Relaxed surfaces of NiFeP (P-62m)

Miller indices refer to the conventional cell with roughly a = 5.8 Å, c = 3.5 Å. A slab's termination, or an adsorbate's site, needn't be the most stable one. Unless it was free, the lattice is the bulk crystal's, which may come from another functional.

A (11-21) slab (24 Fe, 24 Ni and 24 P atoms), relaxed in RPBE with the first 36 atoms held:
72
Lattice="9.04 0 0 0 10.2196 0 0 0 21.9359" pbc="T T F"
P 3.038 1.768 5.812
P 7.558 3.342 5.812
P 7.558 6.877 5.812
P 3.038 8.452 5.812
Fe 0.527 2.191 6.196
Fe 5.047 2.919 6.196
Fe 5.047 7.301 6.196
Fe 0.527 8.029 6.196
Ni 7.032 1.283 6.395
Ni 2.512 3.827 6.395
Ni 2.512 6.393 6.395
Ni 7.032 8.937 6.395
Fe 4.62 0 6.502
Fe 0.1 5.11 6.502
Ni 2.018 0 6.754
P 8.805 0 6.781
P 4.285 5.11 6.781
Ni 6.538 5.11 6.754
P 5.634 1.712 8.048
P 1.114 3.398 8.048
P 1.114 6.822 8.048
P 5.634 8.508 8.048
Fe 3.191 2.018 8.265
Fe 7.711 3.092 8.265
Fe 7.711 7.128 8.265
Fe 3.191 8.202 8.265
Ni 0.632 1.315 8.619
Ni 5.152 3.795 8.619
Ni 5.152 6.425 8.619
Ni 0.632 8.905 8.619
Fe 7.331 0 8.716
Fe 2.811 5.11 8.716
Ni 4.732 0 9.118
Ni 0.212 5.11 9.118
P 2.436 0 9.161
P 6.956 5.11 9.161
P 8.262 1.717 10.256
P 3.742 3.393 10.256
P 3.742 6.827 10.256
P 8.262 8.503 10.256
Fe 5.797 2.049 10.488
Fe 1.277 3.06 10.488
Fe 1.277 7.159 10.488
Fe 5.797 8.17 10.488
Ni 3.212 1.321 10.853
Ni 7.732 3.789 10.853
Ni 7.732 6.431 10.853
Ni 3.212 8.898 10.853
Fe 0.893 0 10.971
Fe 5.413 5.11 10.971
Ni 7.338 0 11.296
Ni 2.818 5.11 11.296
P 5.054 0 11.441
P 0.534 5.11 11.441
Fe 8.553 1.966 12.58
Fe 4.033 3.144 12.58
Fe 4.033 7.076 12.58
Fe 8.553 8.254 12.58
P 1.946 1.738 12.724
P 6.466 3.372 12.724
P 6.466 6.847 12.724
P 1.946 8.482 12.724
Fe 3.519 0 13.076
Ni 5.947 1.279 13.087
Ni 1.427 3.831 13.087
Fe 8.039 5.11 13.076
Ni 1.427 6.388 13.087
Ni 5.947 8.941 13.087
Ni 0.903 0 13.571
P 7.746 0 13.61
P 3.226 5.11 13.61
Ni 5.423 5.11 13.571

A (11-21) slab with H added as an adsorbate (24 Fe, 1 H, 24 Ni and 24 P atoms, net moment 0.1 μB), relaxed in RPBE with the first 36 atoms held:
73
Lattice="9.04 0 0 0 10.2196 0 0 0 21.9359" pbc="T T F"
P 7.752 0 5.792
P 3.232 5.11 5.792
Ni 0.913 0 5.897
Ni 5.433 5.11 5.897
Fe 3.551 0 6.375
Ni 5.952 1.277 6.353
Ni 1.432 3.832 6.353
Fe 8.071 5.11 6.375
Ni 1.432 6.387 6.353
Ni 5.952 8.942 6.353
P 1.975 1.74 6.714
P 6.495 3.37 6.714
P 6.495 6.849 6.714
P 1.975 8.48 6.714
Fe 8.567 1.984 6.829
Fe 4.047 3.126 6.829
Fe 4.047 7.094 6.829
Fe 8.567 8.235 6.829
P 5.077 0 8.048
P 0.557 5.11 8.048
Ni 7.373 0 8.091
Ni 2.853 5.11 8.091
Fe 0.932 0 8.493
Fe 5.452 5.11 8.493
Ni 3.273 1.315 8.589
Ni 7.793 3.795 8.589
Ni 7.793 6.425 8.589
Ni 3.273 8.905 8.589
Fe 5.832 2.018 8.944
Fe 1.312 3.092 8.944
Fe 1.312 7.128 8.944
Fe 5.832 8.202 8.944
P 8.275 1.712 9.161
P 3.755 3.398 9.161
P 3.755 6.822 9.161
P 8.275 8.508 9.161
P 2.448 0 10.303
Ni 4.759 0 10.306
Ni 0.224 5.11 10.291
P 6.964 5.11 10.315
Fe 7.356 0 10.72
Fe 2.825 5.11 10.71
Ni 0.639 1.291 10.8
Ni 5.153 3.821 10.806
Ni 5.153 6.399 10.806
Ni 0.639 8.929 10.8
Fe 3.194 2.001 11.172
Fe 7.691 3.09 11.187
Fe 7.691 7.129 11.187
Fe 3.194 8.219 11.172
P 5.669 1.706 11.388
P 1.131 3.41 11.378
P 1.131 6.809 11.378
P 5.669 8.514 11.388
P 8.831 0 12.64
Ni 2.04 0 12.699
P 4.292 5.11 12.652
Ni 6.54 5.11 12.711
Fe 0.11 5.11 12.908
Fe 4.633 0 12.952
Ni 2.517 3.833 13.034
Ni 2.517 6.387 13.034
Ni 7.037 1.271 13.11
Ni 7.037 8.949 13.11
Fe 0.531 2.19 13.207
Fe 5.036 2.921 13.22
Fe 5.036 7.299 13.22
Fe 0.531 8.029 13.207
P 3.036 1.781 13.622
P 7.588 3.347 13.625
P 7.588 6.872 13.625
P 3.036 8.438 13.622
H 6.163 0 13.878

A (11-21) slab with H added as an adsorbate (24 Fe, 1 H, 24 Ni and 24 P atoms, net moment 0.7 μB), relaxed in RPBE with the first 36 atoms held:
73
Lattice="9.04 0 0 0 10.2196 0 0 0 21.9359" pbc="T T F"
P 3.038 1.768 5.812
P 7.558 3.342 5.812
P 7.558 6.877 5.812
P 3.038 8.452 5.812
Fe 0.527 2.191 6.196
Fe 5.047 2.919 6.196
Fe 5.047 7.301 6.196
Fe 0.527 8.029 6.196
Ni 7.032 1.283 6.395
Ni 2.512 3.827 6.395
Ni 2.512 6.393 6.395
Ni 7.032 8.937 6.395
Fe 4.62 0 6.502
Fe 0.1 5.11 6.502
Ni 2.018 0 6.754
P 8.805 0 6.781
P 4.285 5.11 6.781
Ni 6.538 5.11 6.754
P 5.634 1.712 8.048
P 1.114 3.398 8.048
P 1.114 6.822 8.048
P 5.634 8.508 8.048
Fe 3.191 2.018 8.265
Fe 7.711 3.092 8.265
Fe 7.711 7.128 8.265
Fe 3.191 8.202 8.265
Ni 0.632 1.315 8.619
Ni 5.152 3.795 8.619
Ni 5.152 6.425 8.619
Ni 0.632 8.905 8.619
Fe 7.331 0 8.716
Fe 2.811 5.11 8.716
Ni 4.732 0 9.118
Ni 0.212 5.11 9.118
P 2.436 0 9.161
P 6.956 5.11 9.161
P 8.267 1.717 10.263
P 3.747 3.394 10.26
P 3.739 6.824 10.257
P 8.284 8.5 10.271
Fe 5.813 2.046 10.482
Fe 1.284 3.059 10.472
Fe 1.287 7.147 10.487
Fe 5.797 8.171 10.483
Ni 7.73 6.441 10.833
Ni 3.221 8.903 10.848
Ni 3.22 1.323 10.852
Ni 7.741 3.799 10.875
Fe 5.412 5.111 10.959
Fe 0.903 10.216 10.967
Ni 2.811 5.107 11.306
Ni 7.357 10.204 11.304
P 5.066 0.006 11.437
P 0.54 5.1 11.42
Fe 8.571 1.951 12.573
Fe 4.057 3.132 12.587
Fe 3.989 7.071 12.569
Fe 8.562 8.189 12.641
P 1.956 1.728 12.727
P 6.42 6.85 12.678
P 1.975 8.481 12.723
P 6.503 3.383 12.757
Fe 3.534 0.007 13.075
Ni 5.97 1.282 13.081
Ni 1.445 3.817 13.074
Fe 8.057 5.183 13.064
Ni 1.408 6.381 13.148
Ni 5.953 8.941 13.079
P 3.24 5.104 13.608
Ni 5.424 5.115 13.555
Ni 0.914 10.207 13.562
P 7.757 10.203 13.618
H 8.999 6.462 13.893

A (11-21) slab with H added as an adsorbate (24 Fe, 1 H, 24 Ni and 24 P atoms, net moment 0.5 μB), relaxed in RPBE with the first 36 atoms held:
73
Lattice="9.04 0 0 0 10.2196 0 0 0 21.9359" pbc="T T F"
P 3.038 1.768 5.812
P 7.558 3.342 5.812
P 7.558 6.877 5.812
P 3.038 8.452 5.812
Fe 0.527 2.191 6.196
Fe 5.047 2.919 6.196
Fe 5.047 7.301 6.196
Fe 0.527 8.029 6.196
Ni 7.032 1.283 6.395
Ni 2.512 3.827 6.395
Ni 2.512 6.393 6.395
Ni 7.032 8.937 6.395
Fe 4.62 0 6.502
Fe 0.1 5.11 6.502
Ni 2.018 0 6.754
P 8.805 0 6.781
P 4.285 5.11 6.781
Ni 6.538 5.11 6.754
P 5.634 1.712 8.048
P 1.114 3.398 8.048
P 1.114 6.822 8.048
P 5.634 8.508 8.048
Fe 3.191 2.018 8.265
Fe 7.711 3.092 8.265
Fe 7.711 7.128 8.265
Fe 3.191 8.202 8.265
Ni 0.632 1.315 8.619
Ni 5.152 3.795 8.619
Ni 5.152 6.425 8.619
Ni 0.632 8.905 8.619
Fe 7.331 0 8.716
Fe 2.811 5.11 8.716
Ni 4.732 0 9.118
Ni 0.212 5.11 9.118
P 2.436 0 9.161
P 6.956 5.11 9.161
P 8.27 1.719 10.259
P 3.747 3.392 10.264
P 3.747 6.828 10.264
P 8.27 8.501 10.259
Fe 5.804 2.051 10.488
Fe 1.287 3.061 10.494
Fe 1.287 7.159 10.494
Fe 5.804 8.168 10.488
Ni 3.216 1.318 10.86
Ni 7.743 3.793 10.856
Ni 7.743 6.427 10.856
Ni 3.216 8.902 10.86
Fe 0.894 0 10.977
Fe 5.41 5.11 10.951
Ni 7.337 0 11.285
Ni 2.814 5.11 11.304
P 5.059 0 11.441
P 0.552 5.11 11.384
Fe 8.579 1.944 12.563
Fe 4.031 3.14 12.58
Fe 4.031 7.079 12.58
Fe 8.579 8.276 12.563
P 1.952 1.754 12.735
P 6.496 3.359 12.716
P 6.496 6.861 12.716
P 1.952 8.466 12.735
Fe 3.532 0 13.086
Ni 5.963 1.276 13.086
Fe 8.073 5.11 13.06
Ni 5.963 8.944 13.086
Ni 1.423 3.861 13.154
Ni 1.423 6.358 13.154
Ni 5.479 5.11 13.538
Ni 0.934 0 13.584
P 7.771 0 13.593
P 3.308 5.11 13.568
H 0.5 5.11 14.038

A (11-21) slab (24 Fe, 24 Ni and 24 P atoms), relaxed in RPBE with the first 36 atoms held:
72
Lattice="9.04 0 0 0 10.2196 0 0 0 21.9359" pbc="T T F"
P 7.752 0 5.792
P 3.232 5.11 5.792
Ni 0.913 0 5.897
Ni 5.433 5.11 5.897
Fe 3.551 0 6.375
Ni 5.952 1.277 6.353
Ni 1.432 3.832 6.353
Fe 8.071 5.11 6.375
Ni 1.432 6.387 6.353
Ni 5.952 8.942 6.353
P 1.975 1.74 6.714
P 6.495 3.37 6.714
P 6.495 6.849 6.714
P 1.975 8.48 6.714
Fe 8.567 1.984 6.829
Fe 4.047 3.126 6.829
Fe 4.047 7.094 6.829
Fe 8.567 8.235 6.829
P 5.077 0 8.048
P 0.557 5.11 8.048
Ni 7.373 0 8.091
Ni 2.853 5.11 8.091
Fe 0.932 0 8.493
Fe 5.452 5.11 8.493
Ni 3.273 1.315 8.589
Ni 7.793 3.795 8.589
Ni 7.793 6.425 8.589
Ni 3.273 8.905 8.589
Fe 5.832 2.018 8.944
Fe 1.312 3.092 8.944
Fe 1.312 7.128 8.944
Fe 5.832 8.202 8.944
P 8.275 1.712 9.161
P 3.755 3.398 9.161
P 3.755 6.822 9.161
P 8.275 8.508 9.161
P 2.444 0 10.309
Ni 4.754 0 10.29
Ni 0.234 5.11 10.29
P 6.964 5.11 10.309
Fe 7.349 0 10.715
Fe 2.829 5.11 10.714
Ni 0.634 1.292 10.808
Ni 5.154 3.818 10.808
Ni 5.154 6.402 10.808
Ni 0.634 8.928 10.808
Fe 3.188 2 11.174
Fe 7.708 3.109 11.174
Fe 7.708 7.111 11.174
Fe 3.188 8.219 11.174
P 5.658 1.698 11.386
P 1.138 3.411 11.385
P 1.138 6.808 11.385
P 5.658 8.521 11.386
Ni 2.026 0 12.703
P 8.819 0 12.655
P 4.299 5.11 12.654
Ni 6.546 5.11 12.703
Fe 4.63 0 12.911
Fe 0.111 5.11 12.91
Ni 7.05 1.281 13.041
Ni 2.53 3.829 13.04
Ni 2.53 6.391 13.04
Ni 7.05 8.938 13.041
Fe 0.539 2.199 13.226
Fe 5.058 2.911 13.227
Fe 5.058 7.309 13.227
Fe 0.539 8.02 13.226
P 3.054 1.771 13.625
P 7.575 3.339 13.625
P 7.575 6.88 13.625
P 3.054 8.449 13.625
